Relaxed structures: Fm-3m HfO2(110) on I-4 ZnGa2S4(100)

3 cells of HfO2(110) on 1 of ZnGa2S4(100), with [001] along [010]; the film is strained by +4.8% and −3.3% in the plane and +0.8% along its normal. The learned potential PET-MAD placed the film on the substrate, for up to three pairs of terminations. DFT then relaxed up to 6 Å on each side of the interface, with the rest of the substrate held and the rest of the film rigid, and the same atoms of each slab alone.

The interface (14 Ga, 33 Hf, 66 O, 28 S and 7 Zn atoms), relaxed in r2SCAN+rVV10:
148
Lattice="5.2788 0 0 0 10.3367 0 0 0 53.76" pbc="T T F"
S 1.373 1.212 7.011
S 3.924 3.956 7.123
Ga 2.604 2.518 8.251
Zn 0.304 0.399 8.734
Ga 4.95 4.748 8.846
S 3.95 6.545 9.764
S 1.383 8.983 9.807
S 3.9 1.396 9.87
S 1.371 3.785 9.855
Zn 2.616 5.214 11.189
Ga 0.016 7.769 11.163
Ga 2.666 10.332 11.154
S 1.312 1.339 12.427
S 4.01 3.832 12.466
S 3.907 8.981 12.5
S 1.33 6.544 12.562
Zn 0 0 13.805
Ga 2.639 2.584 13.805
Ga 0 5.168 13.805
S 1.26 3.813 15.142
S 3.942 6.524 15.065
S 1.38 8.981 15.108
S 3.976 1.356 15.185
Ga 2.639 0 16.445
Zn 2.639 5.168 16.445
Ga 0 7.753 16.445
S 1.302 1.356 17.705
S 4.019 3.813 17.747
S 1.337 6.524 17.825
S 3.899 8.981 17.782
Zn 0 0 19.084
Ga 2.639 2.584 19.084
Ga 0 5.168 19.084
S 3.944 6.539 20.325
S 1.266 3.831 20.425
S 1.379 8.979 20.385
S 3.97 1.343 20.464
Zn 2.661 5.211 21.711
Ga 5.272 7.757 21.715
Ga 2.624 10.327 21.738
S 1.379 1.401 23
S 3.893 3.803 23.072
S 1.329 6.553 23.127
S 3.903 8.959 23.075
Zn 5.05 0.335 24.14
Ga 0.323 4.769 24.073
Ga 2.619 2.552 24.667
S 3.822 1.104 25.784
S 1.293 3.931 25.81
O 2.555 2.815 28.235
O 2.553 6.244 28.243
O 5.045 6.232 28.299
O 2.555 9.652 28.252
O 5.05 9.659 28.31
O 5.044 2.821 28.37
Hf 3.741 1.066 28.584
Hf 3.73 4.522 28.658
Hf 3.719 7.958 28.653
Hf 1.149 6.239 29.843
Hf 1.156 9.683 29.839
Hf 1.162 2.789 29.86
O 2.314 1.069 30.06
O 2.312 4.521 30.111
O 2.311 7.953 30.12
O 5.018 1.053 30.193
O 5.019 4.545 30.223
O 5.018 7.949 30.212
O 0.773 2.788 31.99
O 0.773 6.241 31.999
O 0.773 9.684 31.992
O 3.433 2.791 32.118
O 3.432 6.238 32.135
O 3.43 9.683 32.124
Hf 4.499 1.065 32.211
Hf 4.497 4.518 32.226
Hf 4.498 7.96 32.224
O 0.472 1.069 33.888
O 3.141 1.069 33.888
Hf 1.806 2.792 33.888
O 0.472 4.515 33.888
O 3.141 4.514 33.888
Hf 1.806 6.238 33.888
O 0.472 7.961 33.888
O 3.141 7.96 33.888
Hf 1.806 9.683 33.888
Hf 4.446 1.069 35.683
O 0.502 2.792 35.683
O 3.112 2.792 35.683
Hf 4.446 4.515 35.683
O 0.502 6.237 35.683
O 3.112 6.238 35.683
Hf 4.446 7.961 35.683
O 0.502 9.683 35.683
O 3.112 9.683 35.683
O 0.472 1.069 37.479
O 3.141 1.069 37.479
Hf 1.806 2.792 37.479
O 0.472 4.515 37.479
O 3.141 4.514 37.479
Hf 1.806 6.238 37.479
O 0.472 7.961 37.479
O 3.141 7.96 37.479
Hf 1.806 9.683 37.479
Hf 4.446 1.069 39.274
O 0.502 2.792 39.274
O 3.112 2.792 39.274
Hf 4.446 4.515 39.274
O 0.502 6.237 39.274
O 3.112 6.238 39.274
Hf 4.446 7.961 39.274
O 0.502 9.683 39.274
O 3.112 9.683 39.274
O 0.472 1.069 41.069
O 3.141 1.069 41.069
Hf 1.806 2.792 41.07
O 0.472 4.515 41.069
O 3.141 4.514 41.069
Hf 1.806 6.238 41.07
O 0.472 7.961 41.069
O 3.141 7.96 41.069
Hf 1.806 9.683 41.07
Hf 4.486 1.07 42.723
Hf 4.486 4.516 42.723
Hf 4.486 7.961 42.723
O 3.409 2.792 42.825
O 3.409 6.238 42.825
O 3.409 9.683 42.825
O 0.745 2.791 42.975
O 0.745 6.237 42.975
O 0.745 9.682 42.975
O 4.96 1.068 44.747
O 4.96 4.514 44.747
O 4.96 7.959 44.747
O 2.255 1.068 44.881
O 2.255 4.513 44.881
O 2.255 7.959 44.881
Hf 1.106 2.79 45.128
Hf 1.106 6.236 45.128
Hf 1.106 9.681 45.128
Hf 3.688 1.068 46.331
Hf 3.688 4.514 46.331
Hf 3.688 7.96 46.331
O 5.002 2.791 46.647
O 5.002 6.237 46.647
O 5.002 9.682 46.647
O 2.523 2.791 46.736
O 2.523 6.236 46.736
O 2.523 9.682 46.736

The strained slab of Fm-3m HfO2(110) alone (33 Hf and 66 O atoms), relaxed in r2SCAN+rVV10:
99
Lattice="5.2788 0 0 0 10.3367 0 0 0 32" pbc="T T F"
O 2.533 2.785 6.758
O 5.015 2.786 6.843
O 2.532 6.231 6.757
O 5.017 6.231 6.842
O 2.532 9.676 6.758
O 5.016 9.676 6.843
Hf 3.702 1.062 7.157
Hf 3.702 4.508 7.157
Hf 3.702 7.954 7.157
Hf 1.13 2.785 8.354
Hf 1.13 6.231 8.354
Hf 1.13 9.677 8.354
O 2.287 1.063 8.615
O 2.287 4.508 8.614
O 2.287 7.954 8.614
O 4.994 1.063 8.729
O 4.994 4.508 8.729
O 4.994 7.954 8.729
O 0.763 2.786 10.512
O 0.763 6.231 10.512
O 0.762 9.677 10.513
Hf 4.497 1.063 10.745
O 3.423 2.786 10.652
Hf 4.498 4.509 10.745
O 3.423 6.231 10.652
Hf 4.497 7.954 10.745
O 3.424 9.677 10.652
O 0.477 1.063 12.409
O 3.146 1.063 12.409
Hf 1.811 2.786 12.409
O 0.477 4.509 12.409
O 3.146 4.508 12.409
Hf 1.811 6.232 12.409
O 0.477 7.954 12.409
O 3.146 7.954 12.409
Hf 1.811 9.677 12.409
Hf 4.451 1.063 14.205
O 0.507 2.785 14.205
O 3.117 2.786 14.205
Hf 4.451 4.509 14.205
O 0.507 6.231 14.205
O 3.117 6.231 14.205
Hf 4.451 7.954 14.205
O 0.507 9.677 14.205
O 3.117 9.677 14.205
O 0.477 1.063 16
O 3.146 1.063 16
Hf 1.811 2.786 16
O 0.477 4.509 16
O 3.146 4.508 16
Hf 1.811 6.232 16
O 0.477 7.954 16
O 3.146 7.954 16
Hf 1.811 9.677 16
Hf 4.451 1.063 17.796
O 0.507 2.785 17.796
O 3.117 2.786 17.796
Hf 4.451 4.509 17.796
O 0.507 6.231 17.796
O 3.117 6.231 17.796
Hf 4.451 7.954 17.796
O 0.507 9.677 17.796
O 3.117 9.677 17.796
O 0.477 1.063 19.591
O 3.146 1.063 19.591
Hf 1.811 2.786 19.591
O 0.477 4.509 19.591
O 3.146 4.508 19.591
Hf 1.811 6.232 19.591
O 0.477 7.954 19.591
O 3.146 7.954 19.591
Hf 1.811 9.677 19.591
Hf 4.491 1.064 21.245
Hf 4.491 4.51 21.245
Hf 4.491 7.955 21.245
O 3.414 2.786 21.347
O 3.414 6.232 21.347
O 3.414 9.677 21.347
O 0.75 2.785 21.496
O 0.75 6.23 21.496
O 0.75 9.676 21.496
O 4.965 1.062 23.269
O 4.965 4.508 23.269
O 4.965 7.953 23.269
O 2.26 1.062 23.402
O 2.26 4.507 23.402
O 2.26 7.953 23.402
Hf 1.111 2.784 23.649
Hf 1.111 6.229 23.649
Hf 1.111 9.675 23.649
Hf 3.693 1.062 24.852
Hf 3.693 4.508 24.852
Hf 3.693 7.953 24.852
O 5.007 2.785 25.169
O 5.007 6.231 25.169
O 5.007 9.676 25.169
O 2.529 2.784 25.258
O 2.529 6.23 25.258
O 2.529 9.675 25.258
